Relaxed surfaces of SrRhO3 (Pnma)

Miller indices refer to the conventional cell with roughly a = 5.6 Å, b = 7.9 Å, c = 5.6 Å. A slab's termination, or an adsorbate's site, needn't be the most stable one. Unless it was free, the lattice is the bulk crystal's, which may come from another functional.

A (100) slab with O added as an adsorbate (25 O, 8 Rh and 8 Sr atoms, net moment 9.8 μB), relaxed in RPBE with the first 28 atoms held:
41
Lattice="5.6472 0 0 0 7.9881 0 0 0 26.3165" pbc="T T F"
O 1.167 4.105 6.578
O 1.167 7.878 6.578
Sr 0.039 1.997 7.401
O 3.122 5.991 7.421
O 2.711 1.997 7.573
Rh 2.647 4.062 7.723
Rh 2.647 7.92 7.723
Sr 5.608 5.991 7.763
O 4.492 0.207 8.715
O 4.492 3.787 8.715
O 1.713 4.345 9.427
O 1.713 7.638 9.427
Sr 2.934 1.997 10.212
O 5.203 5.991 10.335
O 0.425 1.997 10.364
Rh 5.641 4.014 10.43
Rh 5.641 7.968 10.43
Sr 2.814 5.991 10.896
O 3.973 0.29 11.631
O 3.973 3.704 11.631
O 1.15 4.284 12.185
O 1.15 7.698 12.185
Sr 5.638 1.997 12.92
Rh 2.818 0.02 13.386
Rh 2.818 3.974 13.386
O 2.379 1.997 13.481
O 3.248 5.991 13.453
Sr 0.11 5.991 13.604
O 4.522 3.64 14.374
O 4.474 0.349 14.511
O 1.693 7.721 14.995
O 1.651 4.22 15.122
O 5.228 5.961 16.014
Sr 2.775 1.903 16.121
Rh 5.449 3.91 16.072
Rh 5.57 0.018 16.268
O 0.317 2.026 16.349
Sr 2.792 6.035 16.582
O 4.007 3.835 17.24
O 4.029 0.119 17.279
O 1.15 7.747 17.588

A (100) slab (24 O, 8 Rh and 8 Sr atoms, net moment 7.8 μB), relaxed in RPBE with the first 28 atoms held:
40
Lattice="5.6472 0 0 0 7.9881 0 0 0 26.3165" pbc="T T F"
O 1.167 4.105 6.578
O 1.167 7.878 6.578
Sr 0.039 1.997 7.401
O 3.122 5.991 7.421
O 2.711 1.997 7.573
Rh 2.647 4.062 7.723
Rh 2.647 7.92 7.723
Sr 5.608 5.991 7.763
O 4.492 0.207 8.715
O 4.492 3.787 8.715
O 1.713 4.345 9.427
O 1.713 7.638 9.427
Sr 2.934 1.997 10.212
O 5.203 5.991 10.335
O 0.425 1.997 10.364
Rh 5.641 4.014 10.43
Rh 5.641 7.968 10.43
Sr 2.814 5.991 10.896
O 3.973 0.29 11.631
O 3.973 3.704 11.631
O 1.15 4.284 12.185
O 1.15 7.698 12.185
Sr 5.638 1.997 12.92
Rh 2.818 0.02 13.386
Rh 2.818 3.974 13.386
O 2.379 1.997 13.481
O 3.248 5.991 13.453
Sr 0.11 5.991 13.604
O 4.535 0.354 14.391
O 4.538 3.645 14.387
O 1.67 4.199 15.102
O 1.669 7.782 15.102
Rh 5.471 0.067 16.092
Sr 2.785 1.997 16.053
Rh 5.471 3.925 16.093
O 5.537 5.99 16.243
O 0.299 1.997 16.395
Sr 2.865 5.99 16.415
O 3.992 0.109 17.239
O 3.991 3.883 17.237

A (100) slab with CO added as an adsorbate (1 C, 25 O, 8 Rh and 8 Sr atoms, net moment 7.7 μB), relaxed in RPBE with the first 28 atoms held:
42
Lattice="5.6472 0 0 0 7.9881 0 0 0 26.3165" pbc="T T F"
O 1.167 4.105 6.578
O 1.167 7.878 6.578
Sr 0.039 1.997 7.401
O 3.122 5.991 7.421
O 2.711 1.997 7.573
Rh 2.647 4.062 7.723
Rh 2.647 7.92 7.723
Sr 5.608 5.991 7.763
O 4.492 0.207 8.715
O 4.492 3.787 8.715
O 1.713 4.345 9.427
O 1.713 7.638 9.427
Sr 2.934 1.997 10.212
O 5.203 5.991 10.335
O 0.425 1.997 10.364
Rh 5.641 4.014 10.43
Rh 5.641 7.968 10.43
Sr 2.814 5.991 10.896
O 3.973 0.29 11.631
O 3.973 3.704 11.631
O 1.15 4.284 12.185
O 1.15 7.698 12.185
Sr 5.638 1.997 12.92
Rh 2.818 0.02 13.386
Rh 2.818 3.974 13.386
O 2.379 1.997 13.481
O 3.248 5.991 13.453
Sr 0.11 5.991 13.604
O 4.529 3.663 14.422
O 4.431 0.537 14.523
O 1.753 4.165 15.156
O 1.596 7.764 15.184
Sr 2.708 1.953 16.086
Rh 5.562 3.888 16.062
Rh 5.395 7.888 16.072
O 5.421 5.883 16.328
Sr 2.816 5.918 16.584
O 3.995 0.14 17.258
O 4.121 3.64 17.539
O 0.662 3.383 17.883
C 5.094 3.38 18.493
O 4.875 3.187 19.664
